Relaxed structures from a DFT study of GaMe3 adsorbed on Ru(0001), with a quarter layer of O in hcp hollows (2×2)

They can include metastable forms and reference structures, such as a clean host or a free molecule. Learned potentials proposed many of the starting structures, and made any amorphous part.

A slab (C3GaH9O4Ru64), relaxed in r2SCAN+rVV10 with the first 32 atoms held:
81
Lattice="10.788 0 0 -5.394 9.3427 0 0 0 28" pbc="T T F"
Ru 0 1.557 5
Ru 2.697 1.557 5
Ru 5.394 1.557 5
Ru 8.091 1.557 5
Ru -1.349 3.893 5
Ru 1.349 3.893 5
Ru 4.045 3.893 5
Ru 6.743 3.893 5
Ru -2.697 6.229 5
Ru 0 6.229 5
Ru 2.697 6.229 5
Ru 5.394 6.229 5
Ru -4.045 8.564 5
Ru -1.349 8.564 5
Ru 1.349 8.564 5
Ru 4.045 8.564 5
Ru 1.349 0.779 7.126
Ru 4.045 0.779 7.126
Ru 6.743 0.779 7.126
Ru 9.44 0.779 7.126
Ru 0 3.114 7.126
Ru 2.697 3.114 7.126
Ru 5.394 3.114 7.126
Ru 8.091 3.114 7.126
Ru -1.349 5.45 7.126
Ru 1.349 5.45 7.126
Ru 4.045 5.45 7.126
Ru 6.743 5.45 7.126
Ru -2.697 7.786 7.126
Ru 0 7.786 7.126
Ru 2.697 7.786 7.126
Ru 5.394 7.786 7.126
Ru 0.005 1.553 9.217
Ru 5.402 1.554 9.215
Ru -2.692 6.223 9.213
Ru 2.705 6.226 9.215
Ru 2.705 1.531 9.27
Ru 8.098 1.527 9.271
Ru -1.324 3.905 9.268
Ru 1.328 3.908 9.265
Ru 4.069 3.903 9.281
Ru 6.717 3.906 9.274
Ru 0.004 6.2 9.271
Ru 5.397 6.198 9.277
Ru -4.018 8.569 9.266
Ru -1.373 8.577 9.268
Ru 1.378 8.576 9.274
Ru 4.021 8.58 9.267
Ru 1.432 0.71 11.336
Ru 2.689 3.108 11.308
Ru 8.095 3.111 11.27
Ru -0.01 3.208 11.337
Ru 0.001 7.787 11.267
Ru 5.394 7.791 11.268
Ru 3.977 0.72 11.353
Ru 6.832 0.73 11.366
Ru 9.365 0.736 11.368
Ru 5.401 3.202 11.363
Ru -1.263 5.401 11.361
Ru 1.266 5.418 11.351
Ru 4.134 5.408 11.365
Ru 6.667 5.405 11.365
Ru -2.697 7.872 11.36
Ru 2.699 7.879 11.364
O 5.399 1.545 12.487
O 0.035 1.568 12.543
O -2.686 6.226 12.489
O 2.697 6.23 12.485
H 2.637 2.313 13.145
H 1.952 3.981 13.661
C 2.257 2.979 13.971
H -3.541 8.99 14.546
Ga 0.628 1.915 14.551
H -0.993 3.907 14.557
H 3.103 3.065 14.656
H 5.497 8.765 14.716
H 8.929 2.39 14.863
C 0.954 0.035 15.032
C -0.951 2.954 15.091
H -4.323 9.247 16.11
H -0.953 3.169 16.162

A slab (C3GaH9O4Ru64), relaxed in r2SCAN+rVV10 with the first 32 atoms held:
81
Lattice="10.788 0 0 -5.394 9.3427 0 0 0 28" pbc="T T F"
Ru 0 1.557 5
Ru 2.697 1.557 5
Ru 5.394 1.557 5
Ru 8.091 1.557 5
Ru -1.349 3.893 5
Ru 1.349 3.893 5
Ru 4.045 3.893 5
Ru 6.743 3.893 5
Ru -2.697 6.229 5
Ru 0 6.229 5
Ru 2.697 6.229 5
Ru 5.394 6.229 5
Ru -4.045 8.564 5
Ru -1.349 8.564 5
Ru 1.349 8.564 5
Ru 4.045 8.564 5
Ru 1.349 0.779 7.126
Ru 4.045 0.779 7.126
Ru 6.743 0.779 7.126
Ru 9.44 0.779 7.126
Ru 0 3.114 7.126
Ru 2.697 3.114 7.126
Ru 5.394 3.114 7.126
Ru 8.091 3.114 7.126
Ru -1.349 5.45 7.126
Ru 1.349 5.45 7.126
Ru 4.045 5.45 7.126
Ru 6.743 5.45 7.126
Ru -2.697 7.786 7.126
Ru 0 7.786 7.126
Ru 2.697 7.786 7.126
Ru 5.394 7.786 7.126
Ru 0.007 1.555 9.217
Ru 5.401 1.556 9.213
Ru -2.69 6.223 9.215
Ru 2.704 6.224 9.215
Ru 2.705 1.531 9.268
Ru 8.091 1.53 9.266
Ru -1.319 3.903 9.27
Ru 1.323 3.906 9.268
Ru 4.073 3.905 9.278
Ru 6.718 3.909 9.273
Ru 0.006 6.197 9.273
Ru 5.4 6.203 9.281
Ru -4.019 8.57 9.267
Ru -1.371 8.579 9.267
Ru 1.375 8.575 9.272
Ru 4.022 8.575 9.268
Ru 1.445 0.735 11.338
Ru 9.35 0.746 11.335
Ru 2.692 3.112 11.27
Ru 8.095 3.113 11.268
Ru -0.001 7.784 11.267
Ru 5.392 7.796 11.308
Ru -2.682 7.874 11.349
Ru 3.97 0.735 11.36
Ru 6.826 0.731 11.361
Ru 0.001 3.2 11.367
Ru 5.394 3.202 11.365
Ru -1.261 5.397 11.365
Ru 1.27 5.402 11.365
Ru 4.127 5.396 11.365
Ru 6.671 5.399 11.363
Ru 2.682 7.873 11.354
O 0.007 1.523 12.542
O 5.399 1.549 12.489
O -2.683 6.229 12.485
O 2.696 6.229 12.487
H 4.746 8.27 13.145
H -4.27 7.939 13.661
C 5.512 8.23 13.971
Ga 0.106 0.834 14.548
H 2.672 1.085 14.515
H 8.335 1.05 14.606
H 1.876 2.666 14.628
H 5.124 7.474 14.657
H 9.104 2.617 14.916
C 1.851 1.631 14.986
C 9.157 1.546 15.13
H 2.033 1.652 16.063
H 9 1.413 16.202

A slab (C3GaH9O4Ru64), relaxed in r2SCAN+rVV10 with the first 32 atoms held:
81
Lattice="10.788 0 0 -5.394 9.3427 0 0 0 28" pbc="T T F"
Ru 0 1.557 5
Ru 2.697 1.557 5
Ru 5.394 1.557 5
Ru 8.091 1.557 5
Ru -1.349 3.893 5
Ru 1.349 3.893 5
Ru 4.045 3.893 5
Ru 6.743 3.893 5
Ru -2.697 6.229 5
Ru 0 6.229 5
Ru 2.697 6.229 5
Ru 5.394 6.229 5
Ru -4.045 8.564 5
Ru -1.349 8.564 5
Ru 1.349 8.564 5
Ru 4.045 8.564 5
Ru 1.349 0.779 7.126
Ru 4.045 0.779 7.126
Ru 6.743 0.779 7.126
Ru 9.44 0.779 7.126
Ru 0 3.114 7.126
Ru 2.697 3.114 7.126
Ru 5.394 3.114 7.126
Ru 8.091 3.114 7.126
Ru -1.349 5.45 7.126
Ru 1.349 5.45 7.126
Ru 4.045 5.45 7.126
Ru 6.743 5.45 7.126
Ru -2.697 7.786 7.126
Ru 0 7.786 7.126
Ru 2.697 7.786 7.126
Ru 5.394 7.786 7.126
Ru 0.006 1.553 9.215
Ru 5.401 1.553 9.218
Ru -2.69 6.224 9.212
Ru 2.704 6.226 9.215
Ru 2.699 1.534 9.271
Ru 8.095 1.527 9.268
Ru -1.321 3.905 9.273
Ru 1.336 3.9 9.281
Ru 4.067 3.903 9.271
Ru 6.723 3.909 9.261
Ru 0.004 6.199 9.272
Ru 5.398 6.202 9.272
Ru -4.02 8.575 9.273
Ru -1.372 8.574 9.262
Ru 1.377 8.576 9.267
Ru 4.02 8.579 9.269
Ru 3.964 0.713 11.338
Ru 2.72 3.103 11.343
Ru 8.087 3.112 11.265
Ru 5.411 3.217 11.336
Ru 0.001 7.791 11.265
Ru 5.392 7.787 11.268
Ru 1.426 0.719 11.356
Ru 6.829 0.729 11.364
Ru 9.358 0.735 11.363
Ru -0.015 3.2 11.353
Ru -1.263 5.401 11.363
Ru 1.268 5.422 11.353
Ru 4.136 5.414 11.357
Ru 6.668 5.409 11.357
Ru -2.698 7.871 11.359
Ru 2.694 7.878 11.363
O 0.002 1.547 12.485
O 5.371 1.567 12.531
O -2.693 6.226 12.489
O 2.708 6.233 12.489
H 2.013 3.611 13.069
C 2.647 3.049 13.824
H 1.929 2.33 14.225
Ga 4.483 2.216 14.282
H 5.65 4.528 14.391
H 2.758 3.893 14.519
H -1.911 9.211 14.537
H 6.822 3.216 14.598
C 5.812 3.551 14.852
C 4.198 0.461 15.114
H -0.255 9.254 15.168
H 5.769 3.675 15.938
H 3.808 0.569 16.128

A slab (C3GaH9O4Ru64), relaxed in r2SCAN+rVV10 with the first 32 atoms held:
81
Lattice="10.788 0 0 -5.394 9.3427 0 0 0 28" pbc="T T F"
Ru 0 1.557 5
Ru 2.697 1.557 5
Ru 5.394 1.557 5
Ru 8.091 1.557 5
Ru -1.349 3.893 5
Ru 1.349 3.893 5
Ru 4.045 3.893 5
Ru 6.743 3.893 5
Ru -2.697 6.229 5
Ru 0 6.229 5
Ru 2.697 6.229 5
Ru 5.394 6.229 5
Ru -4.045 8.564 5
Ru -1.349 8.564 5
Ru 1.349 8.564 5
Ru 4.045 8.564 5
Ru 1.349 0.779 7.126
Ru 4.045 0.779 7.126
Ru 6.743 0.779 7.126
Ru 9.44 0.779 7.126
Ru 0 3.114 7.126
Ru 2.697 3.114 7.126
Ru 5.394 3.114 7.126
Ru 8.091 3.114 7.126
Ru -1.349 5.45 7.126
Ru 1.349 5.45 7.126
Ru 4.045 5.45 7.126
Ru 6.743 5.45 7.126
Ru -2.697 7.786 7.126
Ru 0 7.786 7.126
Ru 2.697 7.786 7.126
Ru 5.394 7.786 7.126
Ru 0.005 1.555 9.21
Ru 5.404 1.555 9.207
Ru -2.69 6.222 9.21
Ru 2.703 6.225 9.217
Ru 2.702 1.529 9.278
Ru 8.097 1.527 9.269
Ru -1.318 3.905 9.272
Ru 1.325 3.91 9.278
Ru 4.07 3.904 9.278
Ru 6.716 3.909 9.265
Ru 0.008 6.201 9.282
Ru 5.397 6.199 9.274
Ru -4.019 8.573 9.277
Ru -1.374 8.578 9.274
Ru 1.376 8.572 9.278
Ru 4.019 8.577 9.272
Ru 3.975 0.741 11.346
Ru 2.696 3.109 11.294
Ru 8.09 3.116 11.262
Ru -0.009 7.792 11.296
Ru 5.389 7.784 11.275
Ru 1.424 0.725 11.355
Ru 6.839 0.734 11.352
Ru 9.363 0.737 11.357
Ru -0.006 3.205 11.358
Ru 5.402 3.208 11.351
Ru -1.265 5.395 11.358
Ru 1.274 5.407 11.367
Ru 4.13 5.404 11.365
Ru 6.666 5.403 11.356
Ru -2.703 7.867 11.354
Ru 2.701 7.872 11.364
O -0.005 1.565 12.486
O 5.433 1.568 12.47
O -2.693 6.205 12.484
O 2.704 6.226 12.497
H -0.106 8.405 13.428
H 2.352 2.651 13.507
Ga 2.817 0.049 13.868
H 6.441 7.485 14.092
C 2.899 2.026 14.246
C -0.909 8.303 14.195
H 3.926 2.382 14.315
H -1.165 7.249 14.301
H -5.13 9.087 14.254
C -4.245 8.496 14.494
H -0.423 8.652 15.113
H 2.377 2.22 15.19
H -4.176 8.412 15.584

A slab (C3GaH9O4Ru64), relaxed in r2SCAN+rVV10 with the first 32 atoms held:
81
Lattice="10.788 0 0 -5.394 9.3427 0 0 0 28" pbc="T T F"
Ru 0 1.557 5
Ru 2.697 1.557 5
Ru 5.394 1.557 5
Ru 8.091 1.557 5
Ru -1.349 3.893 5
Ru 1.349 3.893 5
Ru 4.045 3.893 5
Ru 6.743 3.893 5
Ru -2.697 6.229 5
Ru 0 6.229 5
Ru 2.697 6.229 5
Ru 5.394 6.229 5
Ru -4.045 8.564 5
Ru -1.349 8.564 5
Ru 1.349 8.564 5
Ru 4.045 8.564 5
Ru 1.349 0.779 7.126
Ru 4.045 0.779 7.126
Ru 6.743 0.779 7.126
Ru 9.44 0.779 7.126
Ru 0 3.114 7.126
Ru 2.697 3.114 7.126
Ru 5.394 3.114 7.126
Ru 8.091 3.114 7.126
Ru -1.349 5.45 7.126
Ru 1.349 5.45 7.126
Ru 4.045 5.45 7.126
Ru 6.743 5.45 7.126
Ru -2.697 7.786 7.126
Ru 0 7.786 7.126
Ru 2.697 7.786 7.126
Ru 5.394 7.786 7.126
Ru 0.008 1.554 9.21
Ru 5.402 1.561 9.218
Ru -2.693 6.226 9.205
Ru 2.704 6.225 9.221
Ru 5.399 6.198 9.241
Ru 2.705 1.525 9.261
Ru 8.093 1.544 9.271
Ru -1.333 3.897 9.285
Ru 1.317 3.903 9.262
Ru 4.087 3.892 9.252
Ru 6.721 3.891 9.283
Ru 0.008 6.197 9.271
Ru -4.015 8.577 9.261
Ru -1.369 8.568 9.257
Ru 1.381 8.566 9.262
Ru 4.022 8.583 9.254
Ru 5.398 7.781 11.246
Ru 1.441 0.722 11.345
Ru 3.984 0.701 11.342
Ru 6.825 0.713 11.342
Ru 9.375 0.721 11.337
Ru 2.703 3.116 11.279
Ru 0.011 3.199 11.349
Ru 4.118 5.455 11.328
Ru 6.689 5.473 11.337
Ru 0 7.783 11.258
Ru 2.701 7.886 11.349
Ru 8.081 3.112 11.385
Ru -1.266 5.407 11.358
Ru 1.263 5.406 11.352
Ru -2.699 7.866 11.361
Ru 5.313 3.167 11.561
O 5.425 1.357 12.546
O 0.031 1.538 12.476
O 2.676 6.249 12.48
O -2.642 6.26 12.541
H 2.746 3.248 13.145
C 3.885 3.484 13.209
H 9.08 2.216 13.409
Ga 6.768 4.114 13.451
H 3.882 4.459 13.701
H 4.206 2.716 13.916
C 8.366 2.892 13.869
H 7.764 2.263 14.536
H -1.843 3.615 14.45
H 5.504 5.718 14.986
C 6.236 4.927 15.144
H 7.124 5.355 15.612
H 5.814 4.176 15.815

A slab (C3GaH9O4Ru64), relaxed in r2SCAN+rVV10 with the first 32 atoms held:
81
Lattice="10.788 0 0 -5.394 9.3427 0 0 0 28" pbc="T T F"
Ru 0 1.557 5
Ru 2.697 1.557 5
Ru 5.394 1.557 5
Ru 8.091 1.557 5
Ru -1.349 3.893 5
Ru 1.349 3.893 5
Ru 4.045 3.893 5
Ru 6.743 3.893 5
Ru -2.697 6.229 5
Ru 0 6.229 5
Ru 2.697 6.229 5
Ru 5.394 6.229 5
Ru -4.045 8.564 5
Ru -1.349 8.564 5
Ru 1.349 8.564 5
Ru 4.045 8.564 5
Ru 1.349 0.779 7.126
Ru 4.045 0.779 7.126
Ru 6.743 0.779 7.126
Ru 9.44 0.779 7.126
Ru 0 3.114 7.126
Ru 2.697 3.114 7.126
Ru 5.394 3.114 7.126
Ru 8.091 3.114 7.126
Ru -1.349 5.45 7.126
Ru 1.349 5.45 7.126
Ru 4.045 5.45 7.126
Ru 6.743 5.45 7.126
Ru -2.697 7.786 7.126
Ru 0 7.786 7.126
Ru 2.697 7.786 7.126
Ru 5.394 7.786 7.126
Ru 0.004 1.558 9.199
Ru 5.404 1.557 9.197
Ru -2.689 6.222 9.22
Ru 2.701 6.222 9.215
Ru -4.026 8.569 9.245
Ru 2.702 1.536 9.289
Ru 8.093 1.534 9.27
Ru -1.326 3.907 9.275
Ru 1.338 3.894 9.28
Ru 4.06 3.891 9.287
Ru 6.726 3.903 9.274
Ru 0.006 6.197 9.268
Ru 5.395 6.211 9.268
Ru -1.368 8.571 9.254
Ru 1.374 8.574 9.268
Ru 4.032 8.569 9.261
Ru 1.369 0.735 11.344
Ru 4.041 0.73 11.348
Ru 8.094 3.114 11.273
Ru 1.262 5.415 11.346
Ru 4.135 5.405 11.349
Ru -0.001 7.789 11.266
Ru 5.396 7.79 11.313
Ru -2.693 7.866 11.341
Ru 2.69 7.888 11.349
Ru 6.825 0.734 11.359
Ru 9.365 0.747 11.351
Ru 2.696 3.1 11.401
Ru -0.009 3.201 11.356
Ru 5.407 3.202 11.357
Ru -1.261 5.406 11.359
Ru 6.671 5.404 11.351
O -0.053 1.579 12.533
O 5.463 1.576 12.536
O -2.683 6.228 12.484
O 2.693 6.242 12.467
Ga 2.707 1.295 13.409
H 2.678 4.392 13.444
C 5.357 7.753 13.442
C 2.696 3.364 13.798
H 4.506 7.172 13.803
H 6.282 7.302 13.809
H 5.278 8.775 13.821
H 1.803 3.259 14.425
H 3.599 3.281 14.412
H -2.593 8.711 15.056
C 2.702 0.447 15.162
H 1.765 0.674 15.672
H 3.533 0.833 15.755

A slab (C3GaH9O4Ru64), relaxed in r2SCAN+rVV10 with the first 32 atoms held:
81
Lattice="10.788 0 0 -5.394 9.3427 0 0 0 28" pbc="T T F"
Ru 0 1.557 5
Ru 2.697 1.557 5
Ru 5.394 1.557 5
Ru 8.091 1.557 5
Ru -1.349 3.893 5
Ru 1.349 3.893 5
Ru 4.045 3.893 5
Ru 6.743 3.893 5
Ru -2.697 6.229 5
Ru 0 6.229 5
Ru 2.697 6.229 5
Ru 5.394 6.229 5
Ru -4.045 8.564 5
Ru -1.349 8.564 5
Ru 1.349 8.564 5
Ru 4.045 8.564 5
Ru 1.349 0.779 7.126
Ru 4.045 0.779 7.126
Ru 6.743 0.779 7.126
Ru 9.44 0.779 7.126
Ru 0 3.114 7.126
Ru 2.697 3.114 7.126
Ru 5.394 3.114 7.126
Ru 8.091 3.114 7.126
Ru -1.349 5.45 7.126
Ru 1.349 5.45 7.126
Ru 4.045 5.45 7.126
Ru 6.743 5.45 7.126
Ru -2.697 7.786 7.126
Ru 0 7.786 7.126
Ru 2.697 7.786 7.126
Ru 5.394 7.786 7.126
Ru -0.001 1.557 9.198
Ru 5.405 1.556 9.198
Ru -2.692 6.221 9.204
Ru 2.702 6.222 9.214
Ru 2.701 1.538 9.265
Ru 8.095 1.536 9.28
Ru -1.325 3.898 9.277
Ru 1.331 3.902 9.27
Ru 4.069 3.899 9.271
Ru 6.727 3.899 9.272
Ru 0.002 6.213 9.269
Ru 5.4 6.215 9.269
Ru -4.025 8.57 9.253
Ru -1.363 8.572 9.253
Ru 1.362 8.57 9.274
Ru 4.039 8.569 9.274
Ru 2.699 3.109 11.28
Ru 8.092 3.115 11.278
Ru 0.005 7.779 11.331
Ru 5.393 7.78 11.331
Ru 6.827 0.736 11.356
Ru 9.362 0.739 11.353
Ru 1.386 0.764 11.353
Ru 4.018 0.771 11.357
Ru 0.003 3.201 11.359
Ru 5.394 3.2 11.361
Ru -1.273 5.4 11.358
Ru 1.266 5.39 11.351
Ru 4.134 5.387 11.351
Ru 6.675 5.404 11.353
Ru -2.697 7.837 11.364
Ru 2.698 7.876 11.352
O -0.052 1.584 12.522
O 5.463 1.583 12.526
O -2.691 6.174 12.517
O 2.701 6.201 12.459
Ga 2.711 0.055 13.377
C 0.126 7.708 13.464
C 5.27 7.709 13.463
H 1.021 7.184 13.801
H 4.377 7.182 13.802
H -0.752 7.186 13.855
H 6.15 7.19 13.853
H 0.153 8.73 13.855
H 5.241 8.731 13.851
C 2.7 0.046 15.314
H 3.598 0.543 15.683
H 1.815 0.571 15.672
H -2.712 8.359 15.671

The free adsorbate (C3GaH9), relaxed in r2SCAN+rVV10:
13
C3GaH9
Ga 0.001 0 -0.002
C 1.521 1.005 -0.725
H 1.703 0.696 -1.758
H 2.434 0.783 -0.168
H 1.36 2.083 -0.72
C -1.686 0.919 0.385
H -1.551 1.575 1.25
H -2.504 0.234 0.608
H -1.981 1.559 -0.449
C 0.167 -1.924 0.337
H -0.592 -2.473 -0.227
H 1.147 -2.322 0.075
H -0.02 -2.134 1.393

A slab (C3GaH9O4Ru64), relaxed in rev-vdW-DF2 with the first 32 atoms held:
81
Lattice="10.8452 0 0 -5.4226 9.3922 0 0 0 28.1484" pbc="T T F"
Ru 0 1.565 5.027
Ru 2.711 1.565 5.027
Ru 5.423 1.565 5.027
Ru 8.134 1.565 5.027
Ru -1.356 3.914 5.027
Ru 1.356 3.914 5.027
Ru 4.066 3.914 5.027
Ru 6.779 3.914 5.027
Ru -2.711 6.262 5.027
Ru 0 6.262 5.027
Ru 2.711 6.262 5.027
Ru 5.423 6.262 5.027
Ru -4.066 8.609 5.027
Ru -1.356 8.609 5.027
Ru 1.356 8.609 5.027
Ru 4.066 8.609 5.027
Ru 1.356 0.783 7.164
Ru 4.066 0.783 7.164
Ru 6.779 0.783 7.164
Ru 9.49 0.783 7.164
Ru 0 3.131 7.164
Ru 2.711 3.131 7.164
Ru 5.423 3.131 7.164
Ru 8.134 3.131 7.164
Ru -1.356 5.479 7.164
Ru 1.356 5.479 7.164
Ru 4.066 5.479 7.164
Ru 6.779 5.479 7.164
Ru -2.711 7.827 7.164
Ru 0 7.827 7.164
Ru 2.711 7.827 7.164
Ru 5.423 7.827 7.164
Ru 2.718 1.541 9.318
Ru 8.14 1.538 9.318
Ru 0.004 1.562 9.267
Ru 5.43 1.562 9.266
Ru -1.334 3.926 9.314
Ru 1.337 3.928 9.312
Ru 4.089 3.924 9.327
Ru 6.754 3.926 9.32
Ru 0.003 6.235 9.318
Ru 5.424 6.233 9.323
Ru -2.707 6.257 9.264
Ru 2.719 6.259 9.266
Ru -4.042 8.615 9.312
Ru -1.379 8.623 9.315
Ru 1.383 8.621 9.32
Ru 4.044 8.624 9.314
Ru 8.137 3.128 11.33
Ru 0 7.829 11.329
Ru 5.422 7.832 11.328
Ru 1.431 0.717 11.397
Ru 4 0.726 11.413
Ru 6.866 0.735 11.426
Ru 9.421 0.745 11.43
Ru 2.705 3.126 11.369
Ru -0.011 3.219 11.396
Ru 5.43 3.216 11.421
Ru -1.272 5.431 11.42
Ru 1.274 5.449 11.409
Ru 4.155 5.439 11.424
Ru 6.704 5.436 11.424
Ru -2.713 7.912 11.42
Ru 2.713 7.919 11.424
O 0.035 1.579 12.618
O 5.428 1.554 12.554
O -2.7 6.259 12.556
O 2.712 6.264 12.552
H 2.568 2.296 13.189
H 1.994 4.025 13.73
C 2.293 3.01 14.027
H -0.897 4.107 14.63
Ga 0.626 2.013 14.689
H 3.182 3.058 14.672
H -3.698 9.064 14.697
H 8.984 2.623 14.894
H 5.413 8.949 15.117
C -0.928 3.144 15.162
C 0.91 0.142 15.268
H -0.953 3.347 16.242
H 1.169 0.098 16.336

A slab (C3GaH9O4Ru64), relaxed in vdW-DF2 with the first 32 atoms held:
81
Lattice="11.1785 0 0 -5.5893 9.6809 0 0 0 29.0136" pbc="T T F"
Ru 0 1.613 5.181
Ru 2.795 1.613 5.181
Ru 5.589 1.613 5.181
Ru 8.384 1.613 5.181
Ru -1.398 4.034 5.181
Ru 1.398 4.034 5.181
Ru 4.191 4.034 5.181
Ru 6.987 4.034 5.181
Ru -2.795 6.455 5.181
Ru 0 6.455 5.181
Ru 2.795 6.455 5.181
Ru 5.589 6.455 5.181
Ru -4.191 8.874 5.181
Ru -1.398 8.874 5.181
Ru 1.398 8.874 5.181
Ru 4.191 8.874 5.181
Ru 1.398 0.807 7.384
Ru 4.191 0.807 7.384
Ru 6.987 0.807 7.384
Ru 9.782 0.807 7.384
Ru 0 3.227 7.384
Ru 2.795 3.227 7.384
Ru 5.589 3.227 7.384
Ru 8.384 3.227 7.384
Ru -1.398 5.647 7.384
Ru 1.398 5.647 7.384
Ru 4.191 5.647 7.384
Ru 6.987 5.647 7.384
Ru -2.795 8.068 7.384
Ru 0 8.068 7.384
Ru 2.795 8.068 7.384
Ru 5.589 8.068 7.384
Ru 0.005 1.61 9.545
Ru 5.596 1.611 9.543
Ru -2.791 6.45 9.541
Ru 2.801 6.451 9.543
Ru 2.802 1.582 9.608
Ru 8.389 1.58 9.608
Ru -1.369 4.049 9.604
Ru 4.221 4.046 9.619
Ru 1.371 4.052 9.602
Ru 6.955 4.05 9.609
Ru 0.004 6.422 9.609
Ru 5.592 6.42 9.614
Ru -4.162 8.884 9.604
Ru -1.426 8.891 9.605
Ru 1.43 8.888 9.611
Ru 4.163 8.892 9.604
Ru 2.787 3.224 11.692
Ru 8.386 3.225 11.67
Ru 0 8.069 11.669
Ru 5.587 8.074 11.67
Ru 1.496 0.739 11.757
Ru 4.106 0.748 11.773
Ru 7.088 0.751 11.782
Ru 9.693 0.757 11.78
Ru -0.009 3.336 11.753
Ru 5.594 3.329 11.779
Ru -1.301 5.592 11.777
Ru 1.304 5.603 11.772
Ru 4.292 5.595 11.781
Ru 6.899 5.598 11.78
Ru -2.796 8.168 11.776
Ru 2.796 8.174 11.781
O 0.028 1.625 12.943
O 5.594 1.604 12.896
O -2.784 6.452 12.9
O 2.796 6.452 12.895
H 2.533 2.756 13.924
H 1.847 4.138 14.845
C 2.092 3.075 14.893
H -1.377 3.785 15.073
H -3.934 9.258 15.128
Ga 0.431 1.897 15.188
H 9.02 2.193 15.243
H 5.48 9.03 15.156
C -1.327 2.818 15.581
H 2.872 2.924 15.643
C -4.869 9.613 15.568
H -4.832 9.431 16.645
H -1.444 2.989 16.653

A slab (C3GaH9O4Ru64), relaxed in rev-vdW-DF2 with the first 32 atoms held:
81
Lattice="10.8452 0 0 -5.4226 9.3922 0 0 0 28.1484" pbc="T T F"
Ru 0 1.565 5.027
Ru 2.711 1.565 5.027
Ru 5.423 1.565 5.027
Ru 8.134 1.565 5.027
Ru -1.356 3.914 5.027
Ru 1.356 3.914 5.027
Ru 4.066 3.914 5.027
Ru 6.779 3.914 5.027
Ru -2.711 6.262 5.027
Ru 0 6.262 5.027
Ru 2.711 6.262 5.027
Ru 5.423 6.262 5.027
Ru -4.066 8.609 5.027
Ru -1.356 8.609 5.027
Ru 1.356 8.609 5.027
Ru 4.066 8.609 5.027
Ru 1.356 0.783 7.164
Ru 4.066 0.783 7.164
Ru 6.779 0.783 7.164
Ru 9.49 0.783 7.164
Ru 0 3.131 7.164
Ru 2.711 3.131 7.164
Ru 5.423 3.131 7.164
Ru 8.134 3.131 7.164
Ru -1.356 5.479 7.164
Ru 1.356 5.479 7.164
Ru 4.066 5.479 7.164
Ru 6.779 5.479 7.164
Ru -2.711 7.827 7.164
Ru 0 7.827 7.164
Ru 2.711 7.827 7.164
Ru 5.423 7.827 7.164
Ru -0.001 1.566 9.249
Ru 5.433 1.565 9.249
Ru 2.715 1.548 9.313
Ru 8.137 1.546 9.325
Ru -1.334 3.919 9.323
Ru 1.34 3.921 9.317
Ru 4.088 3.919 9.318
Ru 6.764 3.919 9.319
Ru 0.001 6.247 9.316
Ru 5.427 6.249 9.316
Ru -2.706 6.255 9.256
Ru 2.716 6.255 9.264
Ru -4.048 8.614 9.301
Ru -1.369 8.615 9.301
Ru 1.368 8.615 9.32
Ru 4.061 8.613 9.32
Ru 2.713 3.126 11.342
Ru 8.136 3.131 11.339
Ru 6.861 0.742 11.414
Ru 9.414 0.746 11.411
Ru 1.389 0.769 11.41
Ru 4.043 0.776 11.414
Ru 0.002 3.215 11.419
Ru 5.421 3.213 11.42
Ru -1.283 5.429 11.416
Ru 1.276 5.42 11.409
Ru 4.154 5.416 11.41
Ru 6.713 5.434 11.412
Ru 0.006 7.82 11.395
Ru 5.42 7.82 11.396
Ru -2.712 7.879 11.424
Ru 2.712 7.916 11.409
O 2.716 6.237 12.526
O -0.053 1.592 12.59
O 5.492 1.591 12.593
O -2.705 6.211 12.583
Ga 2.723 0.091 13.459
C 0.125 7.748 13.536
C 5.298 7.75 13.536
H -0.762 7.226 13.93
H 1.024 7.212 13.872
H 4.399 7.215 13.873
H 6.186 7.229 13.929
H 0.162 8.777 13.928
H 5.263 8.78 13.925
C 2.712 0.092 15.415
H 1.806 0.602 15.768
H 3.604 0.619 15.778
H -2.703 8.448 15.775
